Relaxed structures: Im-3m Ir3Ge7(100) on P42/nmc HgI2(001)

1 cell of Ir3Ge7(100) on 4 of HgI2(001), with [001] along [100]; the film is strained by +1.5% and +1.5% in the plane and −0.9% along its normal. The learned potential PET-MAD placed the film on the substrate, for up to three pairs of terminations. DFT then relaxed up to 6 Å on each side of the interface, with the rest of the substrate held and the rest of the film rigid, and the same atoms of each slab alone.

The interface (42 Ge, 16 Hg, 32 I and 18 Ir atoms), relaxed in r2SCAN+rVV10:
108
Lattice="8.8052 0 0 0 8.8052 0 0 0 50.4" pbc="T T F"
I 2.215 -0.001 6.51
I 6.618 -0.001 6.51
I 2.215 4.402 6.51
I 6.618 4.402 6.51
Hg 0.015 4.395 8.281
Hg 4.417 4.395 8.281
Hg 0.015 8.798 8.281
Hg 4.417 8.798 8.281
I 0.012 2.2 10.047
I 4.414 2.2 10.047
I 0.012 6.602 10.047
I 4.414 6.602 10.047
I 2.201 0 12.694
I 6.604 0 12.694
I 2.201 4.403 12.694
I 6.604 4.403 12.694
Hg 2.201 2.201 14.464
Hg 6.604 2.201 14.464
Hg 2.201 6.604 14.464
Hg 6.604 6.604 14.464
I 0 2.201 16.234
I 4.403 2.201 16.234
I 0 6.604 16.234
I 4.403 6.604 16.234
I 2.201 0 18.979
I 6.604 0 18.979
I 2.201 4.403 18.979
I 6.604 4.403 18.979
Hg 0 0 20.749
Hg 4.403 0 20.749
Hg 0 4.403 20.749
Hg 4.403 4.403 20.749
I 0 2.201 22.519
I 4.403 2.201 22.519
I 0 6.604 22.519
I 4.403 6.604 22.519
I 7.098 8.675 25.29
I 1.662 4.37 25.46
I 2.83 8.662 25.534
I 5.86 4.431 25.594
Hg 8.118 5.97 26.15
Hg 3.645 6.105 26.549
Hg 1.343 0.839 27.7
Hg 6.246 0.114 27.932
I 8.215 2.542 28.627
I 0.318 6.915 28.617
I 3.616 2.176 29.116
I 4.188 6.027 29.306
Ge 5.534 8.333 30.289
Ir 4.138 1.137 31.494
Ge 6.959 4.261 31.566
Ge 1.049 4.225 31.66
Ge 7.151 6.905 31.661
Ge 1.265 7.393 31.699
Ge 1.781 1.309 32.645
Ge 6.281 1.304 32.712
Ge 4.011 3.478 32.688
Ge 4.004 7.82 32.808
Ir 8.398 2.694 33.057
Ir 2.55 5.678 33.064
Ir 5.353 5.674 33.091
Ir 8.37 8.683 33.067
Ir 3.972 1.267 34.234
Ge 1.044 4.209 34.403
Ge 6.896 4.193 34.372
Ge 1.034 7.149 34.411
Ge 6.878 7.167 34.397
Ge 8.391 1.282 35.121
Ge 3.967 5.661 35.137
Ge 2.547 2.707 35.772
Ge 5.413 2.71 35.769
Ge 2.528 8.645 35.776
Ge 5.398 8.649 35.79
Ir 8.364 5.676 35.868
Ir 6.959 1.269 37.249
Ir 3.973 4.273 37.25
Ge 6.167 5.671 37.247
Ge 8.358 7.888 37.248
Ir 0.971 1.284 37.251
Ge 8.364 3.473 37.251
Ge 1.771 5.679 37.25
Ir 3.959 7.086 37.25
Ir 8.369 5.681 38.636
Ge 2.514 2.732 38.683
Ge 5.415 2.729 38.675
Ge 2.51 8.631 38.68
Ge 5.415 8.62 38.675
Ge 8.365 1.277 39.409
Ge 3.957 5.681 39.406
Ir 3.971 1.274 39.957
Ge 1.049 4.182 40.147
Ge 6.862 4.182 40.144
Ge 1.052 7.182 40.143
Ge 6.866 7.175 40.144
Ir 8.359 2.697 41.474
Ir 2.543 5.68 41.473
Ir 5.372 5.683 41.473
Ir 8.358 8.666 41.466
Ge 3.948 3.699 42.128
Ge 3.949 7.673 42.111
Ge 6.37 1.278 42.233
Ge 1.517 1.28 42.317
Ir 3.942 1.287 42.428
Ge 0.926 4.309 43.003
Ge 6.968 4.289 43.005
Ge 0.947 7.075 43.002
Ge 6.982 7.057 42.996
Ge 8.319 1.264 43.902

The strained slab of Im-3m Ir3Ge7(100) alone (42 Ge and 18 Ir atoms), relaxed in r2SCAN+rVV10:
60
Lattice="8.8052 0 0 0 8.8052 0 0 0 26.88" pbc="T T F"
Ge 5.241 0.068 6.845
Ge 0.926 4.316 7.816
Ge 6.866 4.351 7.835
Ge 0.884 7.174 7.832
Ge 6.913 7.127 7.893
Ir 3.789 1.443 8.098
Ge 1.418 1.355 8.473
Ge 3.88 3.819 8.476
Ge 6.175 1.377 9.131
Ge 3.859 7.871 9.117
Ir 8.286 2.761 9.273
Ir 5.284 5.746 9.307
Ir 2.478 5.761 9.279
Ir 8.301 8.759 9.307
Ge 1.016 4.222 10.594
Ge 6.821 4.262 10.638
Ge 0.979 7.228 10.64
Ir 4.083 1.169 10.691
Ge 6.863 7.184 10.664
Ge 8.388 1.318 11.367
Ge 3.924 5.664 11.368
Ge 2.568 2.676 12.04
Ge 5.413 2.709 12.083
Ir 8.362 5.686 12.13
Ge 2.53 8.644 12.082
Ge 5.449 8.592 12.144
Ir 0.969 1.287 13.519
Ir 6.957 1.272 13.517
Ge 8.362 3.476 13.519
Ir 3.971 4.276 13.518
Ge 1.769 5.682 13.518
Ge 6.164 5.674 13.515
Ir 3.956 7.089 13.518
Ge 8.355 7.891 13.516
Ge 5.412 2.732 14.943
Ir 8.366 5.684 14.904
Ge 2.507 8.634 14.948
Ge 5.412 8.623 14.943
Ge 2.511 2.734 14.951
Ge 8.362 1.28 15.677
Ge 3.954 5.683 15.674
Ir 3.968 1.277 16.225
Ge 1.046 4.185 16.415
Ge 6.86 4.185 16.412
Ge 1.049 7.185 16.411
Ge 6.864 7.178 16.412
Ir 8.356 2.699 17.741
Ir 2.541 5.683 17.741
Ir 5.369 5.686 17.741
Ir 8.356 8.668 17.734
Ge 3.945 3.702 18.396
Ge 3.947 7.676 18.379
Ge 6.368 1.28 18.501
Ge 1.514 1.282 18.585
Ir 3.939 1.29 18.696
Ge 0.923 4.311 19.271
Ge 6.965 4.292 19.273
Ge 0.944 7.078 19.27
Ge 6.979 7.06 19.264
Ge 8.317 1.267 20.17

The interface (42 Ge, 16 Hg, 32 I and 18 Ir atoms), relaxed in r2SCAN+rVV10:
108
Lattice="8.8052 0 0 0 8.8052 0 0 0 50.4" pbc="T T F"
I 2.215 -0.001 6.67
I 6.618 -0.001 6.67
I 2.215 4.402 6.67
I 6.618 4.402 6.67
Hg 0.015 4.395 8.441
Hg 4.417 4.395 8.441
Hg 0.015 8.798 8.441
Hg 4.417 8.798 8.441
I 0.012 2.2 10.206
I 4.414 2.2 10.206
I 0.012 6.602 10.206
I 4.414 6.602 10.206
I 2.201 0 12.853
I 6.604 0 12.853
I 2.201 4.403 12.853
I 6.604 4.403 12.853
Hg 2.201 2.201 14.623
Hg 6.604 2.201 14.623
Hg 2.201 6.604 14.623
Hg 6.604 6.604 14.623
I 0 2.201 16.393
I 4.403 2.201 16.393
I 0 6.604 16.393
I 4.403 6.604 16.393
I 2.201 0 19.139
I 6.604 0 19.139
I 2.201 4.403 19.139
I 6.604 4.403 19.139
Hg 0 0 20.909
Hg 4.403 0 20.909
Hg 0 4.403 20.909
Hg 4.403 4.403 20.909
I 0 2.201 22.679
I 4.403 2.201 22.679
I 0 6.604 22.679
I 4.403 6.604 22.679
I 2.194 4.38 25.358
I 6.581 4.364 25.359
I 2.168 8.733 25.405
I 6.574 8.712 25.408
Hg 2.187 2.103 27.115
Hg 6.66 2.079 27.109
Hg 2.251 6.439 27.217
Hg 6.569 6.409 27.235
I 4.412 2.346 28.933
I 0.004 2.594 28.875
I 0 7.163 28.922
I 4.399 6.783 28.989
Ir 8.804 6.559 31.443
Ge 2.678 0.591 31.497
Ge 6.12 0.594 31.499
Ge 6.037 4.048 31.461
Ge 2.764 4.052 31.459
Ge 8.802 4.231 31.905
Ge 8.803 0.139 32.514
Ge 2.187 6.736 32.599
Ge 6.616 6.736 32.599
Ir 1.415 2.34 32.815
Ir 7.386 2.338 32.817
Ir 4.402 5.356 32.872
Ir 4.4 8.177 32.868
Ir 8.803 6.913 34.13
Ge 2.95 0.923 34.203
Ge 5.851 0.921 34.205
Ge 2.901 3.835 34.186
Ge 5.902 3.834 34.187
Ge -0.001 2.413 34.895
Ge 4.402 6.788 34.944
Ge 1.42 5.395 35.582
Ge 7.387 5.39 35.583
Ge 1.447 8.276 35.623
Ge 7.35 8.27 35.625
Ir 4.401 2.413 35.674
Ge 4.393 0.211 37.055
Ir 8.796 1.003 37.057
Ge 2.195 2.408 37.059
Ge 6.61 2.401 37.057
Ir 0.006 3.821 37.059
Ge 4.401 4.62 37.058
Ir 2.995 6.822 37.058
Ir 5.808 6.808 37.058
Ir 4.403 2.412 38.439
Ge 1.454 5.36 38.485
Ge 7.353 5.357 38.486
Ge 1.452 8.268 38.478
Ge 7.342 8.266 38.481
Ge 8.802 2.409 39.22
Ge 4.404 6.806 39.222
Ir 0 6.82 39.756
Ge 2.9 0.904 39.951
Ge 5.895 0.904 39.953
Ge 2.898 3.901 39.954
Ge 5.904 3.906 39.951
Ir 1.419 2.402 41.287
Ir 7.381 2.4 41.278
Ir 4.397 5.384 41.281
Ir 4.398 8.23 41.286
Ge 8.797 0.411 42.017
Ge 2.419 6.793 42.04
Ge 8.799 4.364 42.108
Ge 6.37 6.794 42.082
Ir 8.801 6.788 42.214
Ge 3.022 1.031 42.827
Ge 5.765 1.038 42.822
Ge 3.037 3.766 42.825
Ge 5.776 3.774 42.821
Ge 8.792 2.357 43.706
Ge 4.382 6.804 43.706

The strained slab of Im-3m Ir3Ge7(100) alone (42 Ge and 18 Ir atoms), relaxed in r2SCAN+rVV10:
60
Lattice="8.8052 0 0 0 8.8052 0 0 0 25.6" pbc="T T F"
Ge 3.055 1.058 6.64
Ge 5.812 1.058 6.685
Ge 3.064 3.806 6.677
Ge 5.842 3.845 6.673
Ir 0.08 6.868 7.124
Ge 2.488 6.844 7.432
Ge 0.039 0.476 7.46
Ge 0.033 4.446 7.576
Ge 6.459 6.838 7.617
Ir 1.428 2.442 8.113
Ir 7.433 2.435 8.126
Ir 4.435 5.436 8.124
Ir 4.439 8.237 8.116
Ge 2.919 0.925 9.44
Ge 5.921 0.937 9.467
Ge 2.926 3.935 9.46
Ge 5.909 3.913 9.47
Ir 8.773 6.799 9.572
Ge 0.02 2.42 10.198
Ge 4.405 6.833 10.197
Ir 4.401 2.417 10.936
Ge 1.422 8.249 10.945
Ge 1.429 5.388 10.96
Ge 7.361 5.372 10.97
Ge 7.362 8.246 10.962
Ge 4.391 0.214 12.356
Ir 8.794 1.007 12.358
Ge 2.193 2.412 12.36
Ge 6.609 2.405 12.358
Ir 0.005 3.824 12.36
Ge 4.399 4.624 12.359
Ir 2.993 6.826 12.359
Ir 5.807 6.811 12.359
Ir 4.401 2.415 13.74
Ge 1.453 5.363 13.786
Ge 7.352 5.36 13.787
Ge 1.451 8.271 13.779
Ge 7.341 8.27 13.782
Ge 8.8 2.412 14.521
Ge 4.403 6.809 14.523
Ir 8.804 6.824 15.057
Ge 2.898 0.907 15.252
Ge 5.894 0.907 15.254
Ge 2.897 3.904 15.255
Ge 5.903 3.91 15.252
Ir 1.418 2.405 16.588
Ir 7.38 2.403 16.579
Ir 4.396 5.387 16.582
Ir 4.397 8.234 16.587
Ge 8.796 0.414 17.318
Ge 2.418 6.797 17.341
Ge 8.798 4.367 17.409
Ge 6.369 6.798 17.383
Ir 8.799 6.791 17.515
Ge 3.021 1.034 18.128
Ge 5.764 1.041 18.123
Ge 3.035 3.77 18.126
Ge 5.775 3.777 18.122
Ge 8.791 2.36 19.007
Ge 4.381 6.808 19.007

The interface (42 Ge, 16 Hg, 32 I and 18 Ir atoms), relaxed in r2SCAN+rVV10:
108
Lattice="8.8052 0 0 0 8.8052 0 0 0 50.4" pbc="T T F"
I 2.215 -0.001 6.962
I 6.618 -0.001 6.962
I 2.215 4.402 6.962
I 6.618 4.402 6.962
Hg 0.015 4.395 8.733
Hg 4.417 4.395 8.733
Hg 0.015 8.798 8.733
Hg 4.417 8.798 8.733
I 0.012 2.2 10.498
I 4.414 2.2 10.498
I 0.012 6.602 10.498
I 4.414 6.602 10.498
I 2.201 0 13.145
I 6.604 0 13.145
I 2.201 4.403 13.145
I 6.604 4.403 13.145
Hg 2.201 2.201 14.915
Hg 6.604 2.201 14.915
Hg 2.201 6.604 14.915
Hg 6.604 6.604 14.915
I 0 2.201 16.685
I 4.403 2.201 16.685
I 0 6.604 16.685
I 4.403 6.604 16.685
I 2.201 0 19.431
I 6.604 0 19.431
I 2.201 4.403 19.431
I 6.604 4.403 19.431
Hg 0 0 21.201
Hg 4.403 0 21.201
Hg 0 4.403 21.201
Hg 4.403 4.403 21.201
I 0 2.201 22.971
I 4.403 2.201 22.971
I 0 6.604 22.971
I 4.403 6.604 22.971
I 6.477 0.392 25.685
I 2.084 0.395 25.826
I 6.519 4.185 25.904
I 2.269 4.32 25.927
Hg 6.761 6.782 26.806
Hg 2.436 6.923 27.241
Hg 0.15 3.227 27.344
Hg 4.696 1.611 28.057
I 0.008 6.396 28.82
I 4.624 6.944 29.074
I 8.132 1.69 29.433
I 2.553 3.824 30.003
Ge 2.938 0.839 30.098
Ge 5.463 3.236 30.318
Ir 3.72 2.339 31.887
Ge 6.711 5.323 32.01
Ge 0.593 5.403 32.147
Ge 6.678 8.122 32.057
Ge 0.834 8.213 32.059
Ge 3.729 0.053 33.081
Ge 5.968 2.292 33.131
Ge 1.474 2.297 33.181
Ge 3.727 4.549 33.227
Ir 8.123 0.879 33.465
Ir 8.122 3.693 33.48
Ir 2.301 6.678 33.483
Ir 5.108 6.699 33.474
Ir 3.715 2.285 34.641
Ge 6.62 5.203 34.802
Ge 0.787 8.167 34.818
Ge 6.636 8.171 34.809
Ge 0.797 5.195 34.855
Ge 8.111 2.292 35.543
Ge 3.707 6.701 35.548
Ge 2.274 0.845 36.189
Ge 5.148 0.851 36.185
Ge 2.277 3.711 36.202
Ge 5.148 3.728 36.196
Ir 8.106 6.689 36.284
Ge 8.109 0.092 37.659
Ir 0.712 2.28 37.659
Ir 6.703 2.295 37.658
Ge 8.101 4.488 37.656
Ir 3.699 5.281 37.657
Ge 1.513 6.679 37.657
Ge 5.903 6.685 37.66
Ir 3.714 8.098 37.659
Ge 2.26 0.832 39.093
Ge 5.159 0.835 39.093
Ge 2.251 3.732 39.092
Ge 5.155 3.734 39.09
Ir 8.111 6.691 39.053
Ge 8.111 2.282 39.813
Ge 3.705 6.684 39.811
Ir 3.708 2.286 40.377
Ge 6.61 5.19 40.55
Ge 0.799 8.185 40.549
Ge 0.798 5.19 40.551
Ge 6.615 8.179 40.552
Ir 8.104 0.875 41.876
Ir 8.108 3.696 41.873
Ir 2.295 6.689 41.869
Ir 5.113 6.69 41.876
Ge 6.121 2.285 42.548
Ge 3.702 4.702 42.549
Ge 1.286 2.285 42.554
Ge 3.703 8.672 42.56
Ir 3.705 2.285 42.86
Ge 0.69 5.304 43.386
Ge 6.704 5.285 43.397
Ge 0.718 8.098 43.395
Ge 6.72 8.073 43.389

The strained slab of Im-3m Ir3Ge7(100) alone (42 Ge and 18 Ir atoms), relaxed in r2SCAN+rVV10:
60
Lattice="8.8052 0 0 0 8.8052 0 0 0 25.92" pbc="T T F"
Ge 2.272 1.082 6.648
Ge 5.156 3.951 6.671
Ir 3.705 2.514 7.83
Ge 0.805 5.422 7.929
Ge 6.615 8.421 7.931
Ge 6.753 5.561 8.054
Ge 0.677 8.289 8.056
Ge 3.725 0.263 9.083
Ge 1.456 2.533 9.083
Ge 5.965 2.504 9.087
Ge 3.696 4.772 9.084
Ir 8.126 1.118 9.419
Ir 8.101 3.919 9.419
Ir 2.31 6.931 9.418
Ir 5.111 6.91 9.418
Ir 3.712 2.518 10.575
Ge 0.777 5.452 10.739
Ge 6.645 8.39 10.74
Ge 6.615 5.424 10.784
Ge 0.806 8.417 10.786
Ge 8.115 2.518 11.497
Ge 3.711 6.922 11.496
Ge 2.287 1.089 12.147
Ge 5.159 1.075 12.126
Ge 5.135 3.946 12.144
Ge 2.262 3.96 12.124
Ir 8.113 6.921 12.228
Ge 8.113 0.323 13.603
Ir 0.716 2.511 13.604
Ir 6.707 2.526 13.603
Ge 8.105 4.719 13.601
Ir 3.703 5.511 13.602
Ge 1.517 6.91 13.602
Ge 5.907 6.916 13.604
Ir 3.719 8.329 13.604
Ge 2.264 1.063 15.038
Ge 5.164 1.066 15.038
Ge 2.255 3.963 15.037
Ge 5.159 3.965 15.034
Ir 8.115 6.922 14.997
Ge 8.115 2.513 15.758
Ge 3.71 6.915 15.756
Ir 3.712 2.517 16.322
Ge 0.802 5.421 16.496
Ge 6.614 5.421 16.494
Ge 0.803 8.416 16.494
Ge 6.619 8.41 16.497
Ir 8.109 1.106 17.821
Ir 8.112 3.927 17.818
Ir 2.299 6.92 17.814
Ir 5.117 6.921 17.821
Ge 3.707 0.098 18.505
Ge 1.291 2.515 18.499
Ge 6.125 2.516 18.492
Ge 3.706 4.933 18.494
Ir 3.709 2.516 18.805
Ge 0.694 5.535 19.331
Ge 6.708 5.516 19.342
Ge 0.722 8.329 19.34
Ge 6.725 8.303 19.334
